Relaxed structures from a DFT study of an O vacancy in a stack of monoclinic HfO2(010) between W(110) electrodes

They can include metastable forms and reference structures, such as a clean host or a free molecule. Learned potentials proposed many of the starting structures, and made any amorphous part.

A periodic cell (Hf56O112W75), relaxed in HSE06:
243
Lattice="10.59 0 0 -1.6816 10.0883 0 0.0803 -0.7164 30.0287" pbc="T T T"
W 0.31 0.72 0.02
W 5.848 4.897 0.05
W 1.02 8.875 0.038
W 5.622 2.257 0.13
W 0.827 6.167 0.087
W 6.243 7.556 0.061
W 3.297 4.247 0.198
W 8.679 5.494 0.238
W 3.404 6.885 0.155
W 4.189 0.47 2.216
W 6.915 1.145 2.178
W 9.625 1.819 2.191
W 1.741 2.483 2.239
W -0.702 4.496 2.249
W 7.447 6.554 2.244
W 4.984 8.56 2.214
W 7.71 9.224 2.219
W -0.19 9.884 2.206
W 4.45 3.165 2.268
W 7.163 3.839 2.284
W 1.996 5.167 2.283
W 4.755 5.859 2.303
W -0.431 7.215 2.286
W 2.269 7.879 2.276
W 8.158 0.144 4.437
W 8.409 2.827 4.45
W 0.269 0.822 4.46
W 2.979 1.483 4.46
W 5.699 2.153 4.472
W 0.532 3.495 4.493
W 3.236 4.176 4.518
W 5.957 4.853 4.475
W 8.674 5.515 4.499
W 0.783 6.205 4.492
W 3.495 6.875 4.496
W 6.225 7.548 4.458
W 8.923 8.216 4.465
W 1.028 8.901 4.481
W 3.754 9.565 4.454
W 4.204 0.49 6.685
W 6.921 1.148 6.655
W 9.654 1.797 6.681
W 4.467 3.168 6.723
W 7.198 3.833 6.723
W -0.665 4.529 6.719
W 1.997 5.169 6.739
W 4.745 5.872 6.69
W 7.469 6.526 6.696
W -0.45 7.179 6.736
W 2.283 7.875 6.707
W 5.007 8.576 6.667
W 7.69 9.208 6.674
W -0.18 9.885 6.692
W 1.742 2.5 6.768
W 8.442 2.853 8.747
W 3.451 6.89 8.775
W 6.217 7.523 8.824
W 3.78 9.605 8.841
W 0.147 0.751 8.873
W 3.28 4.229 8.859
W 5.982 4.87 8.891
W 0.942 8.934 8.877
W 8.127 0.139 8.962
W 3.042 1.497 8.959
W 5.694 2.097 8.969
W 0.749 6.236 8.965
W 8.916 8.172 8.981
W 0.577 3.503 9.104
W 8.646 5.451 9.088
O 2.333 3.054 10.281
O 0.116 1.884 10.526
O 2.661 0.137 10.628
O 4.568 4.796 10.558
O 5.695 7.414 10.786
O 3.716 9.076 10.819
O 8.076 -0.047 10.909
O 5.901 2.497 11.044
Hf 7.405 8.392 11.443
Hf 7.775 3.492 11.534
Hf 3.956 2.958 11.612
Hf 1.932 8.606 11.575
Hf 6.341 0.539 11.847
Hf 0.032 5.708 11.918
Hf 0.979 0.735 11.953
Hf 5.403 5.933 12.077
O 1.713 6.832 12.497
O 7.893 1.833 12.64
O 2.601 1.809 12.668
O 9.173 4.404 12.839
O 7.067 6.89 12.807
O 8.485 9.494 12.899
O 3.952 4.443 13.044
O 6.565 4.431 13.023
O 1.16 4.511 13.116
O 0.525 9.391 13.089
O 3.122 9.563 13.103
O 5.096 1.954 13.249
O 5.749 9.461 13.235
O -0.874 6.88 13.308
O 0.014 1.796 13.417
O 4.309 6.934 13.381
Hf 8.866 0.729 14.081
Hf 2.635 5.783 14.057
Hf 8.068 5.76 14.118
Hf 3.543 0.741 14.155
Hf 0.041 3.49 14.527
Hf -0.803 8.552 14.538
Hf 5.299 3.542 14.605
Hf 4.458 8.604 14.594
O 8.871 2.472 15.181
O 2.685 7.519 15.193
O 8.1 7.487 15.239
O 3.618 2.47 15.274
O 2.279 -0.147 15.604
O 10.242 -0.148 15.616
O 1.474 4.896 15.61
O 6.756 4.889 15.563
O 9.419 4.896 15.619
O 4.932 -0.124 15.703
O 7.609 -0.12 15.66
O 4.1 4.924 15.665
O 6.25 2.436 15.999
O 0.95 2.465 16.024
O 0.107 7.493 16.014
O 5.404 7.504 16.019
Hf 2.669 3.53 16.73
Hf 7.97 3.5 16.693
Hf 1.824 8.552 16.721
Hf 7.14 8.56 16.695
Hf 0.925 0.733 17.137
Hf 0.097 5.766 17.131
Hf 5.38 5.793 17.15
Hf 6.24 0.725 17.162
O 2.647 1.78 17.814
O 7.959 1.79 17.81
O 1.819 6.823 17.817
O 7.115 6.821 17.801
O 3.949 4.403 18.197
O 6.594 4.381 18.22
O 9.25 4.393 18.156
O 0.464 9.431 18.25
O 3.117 9.431 18.201
O 8.418 9.44 18.155
O 1.303 4.393 18.268
O 5.771 9.427 18.266
O 0.016 1.787 18.625
O 5.309 1.79 18.628
O -0.809 6.813 18.624
O 4.465 6.83 18.633
Hf 3.58 0.746 19.302
Hf 8.879 0.731 19.299
Hf 2.735 5.786 19.317
Hf 8.032 5.767 19.282
Hf 0.021 3.51 19.743
Hf 5.315 3.521 19.733
Hf -0.796 8.538 19.731
Hf 4.487 8.568 19.746
O 3.582 2.481 20.39
O 8.877 2.472 20.382
O 2.761 7.507 20.427
O 8.061 7.502 20.366
O 6.742 4.893 20.724
O 2.312 -0.155 20.762
O 10.251 -0.15 20.829
O 7.595 -0.141 20.757
O 1.46 4.91 20.783
O 4.948 -0.139 20.87
O 4.099 4.891 20.895
O 9.393 4.895 20.877
O 0.95 2.469 21.214
O 6.229 2.451 21.208
O 0.125 7.504 21.237
O 5.418 7.492 21.198
Hf 2.664 3.519 21.916
Hf 7.937 3.519 21.881
Hf 7.144 8.547 21.86
Hf 1.849 8.575 21.911
Hf 0.96 0.719 22.306
Hf 6.216 0.753 22.347
Hf 0.114 5.766 22.346
Hf 5.365 5.791 22.346
O 7.143 6.8 22.949
O 2.696 1.777 22.956
O 7.97 1.765 22.961
O 1.847 6.864 23.072
O 6.545 4.355 23.331
O 5.781 9.364 23.322
O 8.469 9.389 23.349
O 9.23 4.344 23.415
O 1.301 4.382 23.448
O 0.492 9.44 23.419
O 3.138 9.446 23.395
O 3.905 4.426 23.462
O 0.072 1.763 23.791
O 5.327 1.835 23.872
O -0.707 6.767 23.871
O 4.455 6.835 23.855
Hf 8.883 0.658 24.381
Hf 8.017 5.749 24.426
Hf 3.565 0.78 24.525
Hf 2.711 5.789 24.538
Hf -0.049 3.45 24.948
Hf 4.533 8.633 24.905
Hf 5.251 3.562 24.977
Hf -0.69 8.562 24.96
O 8.229 7.43 25.494
O 9.038 2.223 25.645
O 3.475 2.516 25.649
O 7.406 0.059 25.659
O 6.666 4.928 25.719
O 2.392 -0.176 25.914
O 1.313 4.921 25.939
O 4.937 -0.077 25.955
O 3.043 7.374 25.966
O 10.178 -0.302 26.117
O 9.207 4.742 26.245
O 3.95 4.918 26.255
O 5.733 7.569 26.311
O 0.438 7.529 26.413
O 0.841 2.424 26.513
O 6.124 2.623 26.596
Hf 2.462 3.573 27.105
Hf 1.942 8.817 27.139
Hf 7.439 8.23 27.186
Hf 6.401 0.72 27.402
Hf 9.964 1.291 27.435
Hf 7.458 4.006 27.364
Hf -0.142 5.891 27.427
Hf 4.516 6.529 27.535
O 8.819 6.99 27.942
O 3.988 8.698 27.913
O 8.225 -0.207 27.964
O 8.228 2.179 27.956
O 6.184 5.417 28.29
O 0.757 4.27 28.389
O 4.575 0.865 28.494
O 2.425 2.39 28.804
W 3.079 0.727 29.924
W 9.015 7.428 29.905
W 3.786 8.703 29.898
W 8.23 -0.606 29.952
W 8.449 2.227 29.98
W 0.618 2.732 29.974
